Relaxed structures from a DFT study of these cases:
- bulk tetragonal (P42/nmc) Hf0.5Zr0.5O2; ordered alloy, clamped to the polar phase's lattice in its (100) plane, pseudocubic indices, fourfold axis in the plane along the polar phase's long axis
- bulk fluorite-type CoSi2; stress-free
- a shorted capacitor of tetragonal (P42/nmc) Hf0.5Zr0.5O2 (100) between Si-ended CoSi2(001) electrodes; 8 cation planes thick, ordered alloy, clamped to the polar phase's lattice, pseudocubic indices, fourfold axis in the plane along the polar phase's long axis, fluorite-type CoSi2 strained to fit the film, abrupt single-domain model

They can include metastable forms, forms that only their symmetry keeps from distorting, and reference structures, such as a clean host or a free molecule. Many lattices were held, and may come from another functional. Learned potentials proposed many of the starting structures, and made any amorphous part.

The film's bulk crystal (Hf0.5Zr0.5O2), relaxed in r2SCAN+rVV10 with the lattice of its (001) plane held:
{"group": "C2", "cell": {"a": 5.035, "b": 5.057, "c": 5.245, "beta": 90.02}, "sites": [["Hf", "2a", 0, 0.9999, 0], ["O", "4c", 0.25, 0.75, 0.3012], ["O", "4c", 0.25, 0.25, 0.1954], ["Zr", "2b", 0, 0.5001, 0.5]]}

A periodic stack of film and electrode (6 Co, 8 Hf, 32 O, 16 Si and 8 Zr atoms), relaxed in r2SCAN+rVV10 with its third lattice vector free:
70
Lattice="0.0015 5.0351 0 -5.2453 0 0 2.62 -0.0625 31.014" pbc="T T T"
O -4.537 1.903 0.816
O -3.304 4.443 0.769
O -1.921 1.918 1.606
O -0.663 4.42 1.593
Zr -2.451 0.055 2.534
Hf -0.161 2.572 2.555
O -3.855 1.316 3.536
O -4.021 3.834 3.524
O -1.199 1.306 3.924
O -1.39 3.826 3.912
Hf 0.156 0.034 4.898
Zr -2.765 2.55 4.905
O -3.379 4.297 5.942
O -4.484 1.754 5.982
O -1.891 1.854 6.573
O -0.718 4.347 6.551
Zr -2.55 0.12 7.582
Hf -0.098 2.636 7.59
O -3.798 1.307 8.807
O -1.079 1.307 8.808
O -4.105 3.825 8.809
O -1.546 3.824 8.808
Zr -2.55 2.493 10.033
Hf -0.099 5.012 10.027
O -1.894 0.758 11.043
O -0.72 3.3 11.065
O 0.759 0.858 11.635
O -3.38 3.351 11.674
Zr -2.766 0.062 12.711
Hf 0.157 2.579 12.718
O -1.199 1.307 13.692
O -1.389 3.822 13.705
O -3.856 1.297 14.08
O -4.021 3.814 14.092
Hf -0.162 0.04 15.062
Zr -2.45 2.555 15.08
O -1.922 0.692 16.009
O -0.664 3.227 16.023
O 0.708 0.706 16.802
O -3.305 3.198 16.844
Hf 0.176 2.532 17.726
Zr -2.778 0.025 17.764
O -1.303 1.309 18.589
O -1.247 3.81 18.59
Si 1.336 1.253 20.16
Si 1.305 3.768 20.164
Si -1.325 1.261 20.274
Si -1.342 3.815 20.272
Co -0.011 0.01 21.51
Co -2.592 2.524 21.52
Si 1.318 1.267 22.934
Si 1.319 3.787 22.932
Si -1.302 1.267 22.974
Si -1.303 3.786 22.971
Co -2.617 0.009 24.316
Co 0.006 2.528 24.315
Si -1.306 1.271 25.696
Si 1.32 1.27 25.657
Si -1.306 3.787 25.698
Si 1.319 3.786 25.657
Co 0.029 0.012 27.11
Co -2.636 2.53 27.121
Si 1.304 1.267 28.353
Si 1.273 3.752 28.361
Si -1.29 1.282 28.469
Si -1.318 3.802 28.466
O 1.316 1.234 30.039
O 1.378 3.767 30.042
Hf -2.449 0.015 30.903
Zr -0.156 2.518 30.866
